Relaxed structures from a DFT study of the aqueous cleavage of the Ti-N bond of Ti(OH)3-NH2 (a cluster model of the oxidised surface of a nitride of Ti) by HCl; 3 further explicit waters, its parts already together

They can include metastable forms and fragments. Learned potentials proposed many of the starting structures.

The reactants' complex (1 Cl, 12 H, 1 N, 6 O and 1 Ti atoms, singlet), relaxed in B3LYP-D4 in a continuum of water:
21
pbc="F F F"
O -1.818 1.315 1.608
Ti -0.488 0.965 0.703
O 0.186 2.626 0.175
O -0.557 -1.222 1.044
N 0.965 0.783 2.33
Cl 1.306 -2.902 -0.752
O -0.719 -1.47 -2.655
O 1.479 0.218 -0.59
O -1.467 0.513 -1.108
H 0.665 0.121 3.049
H -0.245 3.439 0.477
H 0.01 -1.824 0.494
H 1.132 1.679 2.796
H 1.87 0.457 1.979
H -1.453 -1.593 1.004
H -0.243 -1.159 -3.442
H -0.054 -1.992 -2.143
H 1.549 -0.756 -0.718
H 1.475 0.592 -1.484
H -2.434 0.451 -1.06
H -1.157 -0.239 -1.707

The products' complex (1 Cl, 12 H, 1 N, 6 O and 1 Ti atoms, singlet), relaxed in B3LYP-D4 in a continuum of water:
21
pbc="F F F"
O -0.511 -0.173 -0.384
Ti 0.099 1.225 0.664
O 1.629 0.674 1.593
O 0.413 2.561 -0.289
N -0.481 -2.585 0.957
Cl -1.556 1.746 2.213
O -1.104 0.197 -3.024
O 1.592 -1.808 2.69
O -0.361 2.826 -2.874
H -0.751 -0.081 -1.342
H 2.461 1.171 1.593
H -0.037 2.783 -1.936
H -0.226 -3.393 0.38
H -1.374 -2.775 1.423
H -2.056 0.16 -3.202
H -0.87 1.159 -3.069
H 1.354 -1.721 3.626
H 1.656 -0.878 2.351
H 0.421 3.039 -3.404
H 0.265 -2.408 1.674
H -0.563 -1.721 0.36

An intermediate (1 Cl, 12 H, 1 N, 6 O and 1 Ti atoms, singlet), relaxed in B3LYP-D4 in a continuum of water:
21
pbc="F F F"
O 1.851 -1.148 -0.424
Ti -0.067 -0.466 -1.222
O -0.437 -0.82 0.818
O 0.109 1.171 -1.366
N -1.948 -0.751 -1.614
Cl 0.824 -1.406 -3.219
O 1.805 0.234 1.876
O 1.383 2.589 0.626
O -3.021 -0.158 0.935
H 2.104 -0.708 0.427
H -1.351 -0.556 1.107
H 2.269 0.243 2.726
H -2.477 -0.091 -2.186
H -2.303 -1.695 -1.791
H -2.83 -0.368 -0.021
H 0.228 -0.449 1.449
H 1.753 1.171 1.551
H 0.937 2.149 -0.139
H 2.17 3.013 0.25
H -3.613 -0.863 1.239
H 2.613 -1.09 -1.021

An intermediate (1 Cl, 12 H, 1 N, 6 O and 1 Ti atoms, singlet), relaxed in B3LYP-D4 in a continuum of water:
21
pbc="F F F"
O -1.699 -2.321 -0.694
Ti -0.709 -1.008 -0.769
O 0.292 -1.127 0.846
O -1.955 0.495 0.102
N 0.903 -1.945 -1.91
Cl -1.41 0.001 -2.897
O 1.438 1.077 1.734
O -1.05 2.105 1.98
O 0.976 0.931 -1.017
H 1.638 -1.262 -2.111
H 0.106 -1.874 1.434
H -1.613 1.1 0.831
H 0.59 -2.326 -2.806
H 1.338 -2.713 -1.391
H -2.436 1.056 -0.526
H 2.211 0.991 2.311
H 1.107 0.154 1.543
H -0.105 1.823 2.057
H -1.448 1.915 2.844
H 0.556 1.701 -1.428
H 1.269 1.228 -0.131
